Relaxed structures from a DFT study of the reaction C2H5* → C2H4* + H* on Al-terminated θ-CuAl2(001) precovered with 10.9 O per nm²

They can include metastable forms and reference structures, such as a clean host or a free molecule. Learned potentials proposed many of the starting structures, and made any amorphous part.

A slab (Al64Cu24O16), relaxed in rev-vdW-DF2 with the first 48 atoms held:
104
Lattice="12.0884 0 0 0 12.0884 0 0 0 25" pbc="T T F"
Al 3.979 0.957 6
Al 10.023 0.957 6
Al 0.957 2.065 6
Al 7.001 2.065 6
Al 5.088 3.979 6
Al 11.132 3.979 6
Al 2.065 5.088 6
Al 8.11 5.088 6
Al 3.979 7.001 6
Al 10.023 7.001 6
Al 0.957 8.11 6
Al 7.001 8.11 6
Al 5.088 10.023 6
Al 11.132 10.023 6
Al 2.065 11.132 6
Al 8.11 11.132 6
Cu 0 0 7.218
Cu 6.044 0 7.218
Cu 3.022 3.022 7.218
Cu 9.066 3.022 7.218
Cu 0 6.044 7.218
Cu 6.044 6.044 7.218
Cu 3.022 9.066 7.218
Cu 9.066 9.066 7.218
Al 2.065 0.957 8.435
Al 8.11 0.957 8.435
Al 5.088 2.065 8.435
Al 11.132 2.065 8.435
Al 0.957 3.979 8.435
Al 7.001 3.979 8.435
Al 3.979 5.088 8.435
Al 10.023 5.088 8.435
Al 2.065 7.001 8.435
Al 8.11 7.001 8.435
Al 5.088 8.11 8.435
Al 11.132 8.11 8.435
Al 0.957 10.023 8.435
Al 7.001 10.023 8.435
Al 3.979 11.132 8.435
Al 10.023 11.132 8.435
Cu 0 0 9.653
Cu 6.044 0 9.653
Cu 3.022 3.022 9.653
Cu 9.066 3.022 9.653
Cu 0 6.044 9.653
Cu 6.044 6.044 9.653
Cu 3.022 9.066 9.653
Cu 9.066 9.066 9.653
Al 2.05 5.115 10.71
Al 2.17 11.213 10.736
Al 7.069 2.013 10.8
Al 0.99 2.108 10.781
Al 5.149 3.986 10.845
Al 8.122 5.122 10.826
Al 7.027 8.071 10.82
Al 0.883 8.166 10.761
Al 4.005 7.017 10.886
Al 5.063 10.033 10.908
Al 8.118 11.122 10.869
Al 4.069 1.073 10.958
Al 10.122 1.054 10.998
Al 11.047 4.041 10.998
Al 10.1 7.111 11.039
Al 10.976 10.19 11.08
Cu 6.098 0.026 11.976
Cu 3.056 3.234 12.027
Cu 6.06 6.051 11.983
Cu 0.199 0.138 12.133
Cu 0.055 6.028 12.063
Cu 2.925 9.052 12.076
Cu 9.098 3.088 12.158
Cu 9.056 9.059 12.209
Al 0.972 10.159 13.04
Al 1.55 4.627 13.41
Al 1.484 7.415 13.422
Al 1.59 1.69 13.479
Al 7.146 1.506 13.692
O 7.767 3.156 13.796
Al 6.845 4.658 13.792
Al 4.379 6.044 13.809
Al 6.894 7.478 13.796
Al 6.974 10.764 13.771
Al 4.572 0.226 13.905
O 7.54 9.111 13.928
Al 4.41 9.174 13.861
Al 4.272 2.883 14.072
O 0.465 8.795 14.15
Al 10.959 3.107 14.247
O 0.703 3.173 14.195
O 2.588 6.067 14.156
Al 10.731 8.931 14.349
O 8.03 0.056 14.449
O 3.116 1.242 14.357
O 5.547 1.668 14.522
O 5.111 4.474 14.528
O 5.142 7.633 14.477
O 5.169 10.682 14.54
Al 9.824 0.002 14.572
O 7.784 6.048 14.594
O 10.508 1.532 14.783
Al 9.554 6.015 14.85
O 10.433 10.546 14.88
O 10.325 4.527 14.973
O 10.167 7.544 15.175
